Relaxed surfaces of Hf5BN4 (I4/m)

Miller indices refer to the conventional cell with roughly a = 7.3 Å, c = 4.6 Å. A slab's termination, or an adsorbate's site, needn't be the most stable one. Unless it was free, the lattice is the bulk crystal's, which may come from another functional.

A (310) slab (5 B, 25 Hf and 20 N atoms), relaxed in r2SCAN:
50
Lattice="4.564 0 0 2.282 11.4835 0 0 0 24.2277" pbc="T T F"
B 4.564 4.591 7.372
N 2.281 2.246 7.55
N 4.563 9.203 7.544
N 2.282 11.434 7.487
Hf 2.282 0.007 7.604
Hf 4.564 2.261 7.64
Hf 2.282 4.575 7.599
Hf 4.564 6.914 7.641
N 2.282 6.981 7.558
Hf 2.282 9.194 7.695
Hf 2.282 2.291 9.843
N 4.564 2.315 9.8
N 2.282 4.593 9.789
Hf 4.564 4.579 9.792
Hf 2.282 6.876 9.845
N 4.564 6.879 9.777
N 2.282 9.168 9.817
B 4.564 11.479 9.808
Hf 4.564 0.006 9.875
Hf 4.564 9.198 9.876
N 4.563 0.005 12.134
N 2.283 2.291 12.093
Hf 4.564 2.305 12.096
Hf 2.281 4.598 12.115
N 4.564 4.575 12.074
B 2.282 6.89 12.114
Hf 4.564 6.89 12.114
Hf 2.283 9.182 12.112
Hf 4.564 11.476 12.131
N 4.564 9.205 12.154
Hf 4.564 0.005 14.384
Hf 2.282 2.29 14.353
B 4.564 2.301 14.42
N 2.282 4.613 14.411
Hf 4.564 4.582 14.352
Hf 2.282 6.904 14.383
N 2.282 9.187 14.438
Hf 4.564 9.201 14.436
N 4.564 11.465 14.428
N 4.564 6.901 14.451
Hf 2.282 4.586 16.533
Hf 2.282 0.036 16.588
Hf 4.564 2.29 16.624
Hf 4.564 6.867 16.587
Hf 2.282 9.205 16.629
N 4.565 0.05 16.678
N 2.282 2.346 16.741
N 4.565 4.577 16.683
N 2.282 6.8 16.67
B 4.564 9.189 16.856

A (001) slab (5 B, 25 Hf and 20 N atoms), relaxed in r2SCAN:
50
Lattice="7.2628 0 0 0 7.2628 0 0 0 24.1281" pbc="T T F"
B 3.631 3.631 7.336
N 5.091 0.719 7.511
N 0.719 2.171 7.511
N 6.544 5.091 7.511
N 2.171 6.544 7.511
Hf 0 0 7.569
Hf 2.907 1.435 7.61
Hf 5.828 2.907 7.61
Hf 1.435 4.356 7.61
Hf 4.356 5.828 7.61
N 2.9 1.44 9.749
N 5.823 2.9 9.749
N 1.44 4.362 9.749
N 4.362 5.823 9.749
B 0 0 9.755
Hf 5.088 0.73 9.822
Hf 0.73 2.175 9.822
Hf 3.631 3.631 9.775
Hf 6.533 5.088 9.822
Hf 2.175 6.533 9.822
Hf 0 0 12.064
N 5.076 0.731 12.064
Hf 2.913 1.455 12.064
N 0.731 2.187 12.064
Hf 5.808 2.913 12.064
B 3.631 3.631 12.064
Hf 1.455 4.35 12.064
N 6.532 5.076 12.064
Hf 4.35 5.808 12.064
N 2.187 6.532 12.064
Hf 5.088 0.73 14.306
Hf 0.73 2.175 14.306
Hf 6.533 5.088 14.306
Hf 2.175 6.533 14.306
B 0 0 14.373
N 2.9 1.44 14.379
N 5.823 2.9 14.379
Hf 3.631 3.631 14.353
N 1.44 4.362 14.379
N 4.362 5.823 14.379
Hf 2.907 1.435 16.518
Hf 5.828 2.907 16.518
Hf 1.435 4.356 16.518
Hf 4.356 5.828 16.518
Hf 0 0 16.559
N 5.091 0.719 16.618
N 0.719 2.171 16.618
N 6.544 5.091 16.618
N 2.171 6.544 16.618
B 3.631 3.631 16.792

A (110) slab (3 B, 15 Hf and 12 N atoms), relaxed in r2SCAN:
30
Lattice="4.564 0 0 2.282 5.1356 0 0 0 29.422" pbc="T T F"
Hf 2.282 1.203 7.648
N 4.564 1.203 7.566
N 2.282 3.015 8.601
Hf 4.564 2.992 8.691
B 2.282 0.014 9.5
Hf 2.282 5.061 9.495
N 4.564 2.079 10.625
Hf 2.282 2.023 10.655
N 2.282 4.117 11.648
Hf 4.564 4.145 11.611
N 2.282 1.022 12.673
Hf 4.564 1.051 12.654
Hf 2.282 3.091 13.656
N 4.564 3.056 13.685
B 0 0 14.711
Hf 2.282 0 14.711
N 2.282 2.079 15.737
Hf 4.564 2.045 15.766
N 4.564 4.114 16.749
Hf 2.282 4.084 16.768
Hf 2.282 0.99 17.811
N 4.564 1.019 17.774
N 2.282 3.056 18.797
Hf 4.564 3.113 18.767
Hf 4.564 0.075 19.927
B 4.564 5.121 19.922
Hf 2.282 2.143 20.731
N 4.564 2.12 20.821
Hf 4.564 3.932 21.774
N 2.282 3.932 21.856

A (100) slab (3 B, 15 Hf and 12 N atoms), relaxed in r2SCAN with the first 10 atoms held:
30
Lattice="4.564 0 0 0 7.2628 0 0 0 25.1979" pbc="T T F"
N 2.282 5.828 11.131
Hf 0 5.806 11.161
B 0 3.631 11.87
Hf 2.282 3.631 11.87
N 2.282 1.435 12.609
Hf 0 1.457 12.579
N 0 6.524 13.306
Hf 2.282 6.554 13.328
Hf 0 4.34 14.044
N 2.282 4.37 14.066
N 0 2.093 7.621
Hf 2.282 2.127 7.634
B 2.282 0.003 8.173
Hf 0 0.027 8.38
N 0 5.141 9.029
Hf 2.282 5.149 9.066
N 2.282 2.885 9.637
Hf 0 3.024 9.58
N 0 0.73 10.427
Hf 2.282 0.752 10.452
Hf 2.282 2.12 14.714
N 0 2.187 14.758
Hf 0 7.151 15.624
B 2.282 7.248 15.594
Hf 2.282 4.975 16.115
N 0 5.01 16.222
Hf 0 2.884 16.758
N 2.282 2.9 16.921
Hf 2.282 0.955 17.594
N 0 0.959 17.665
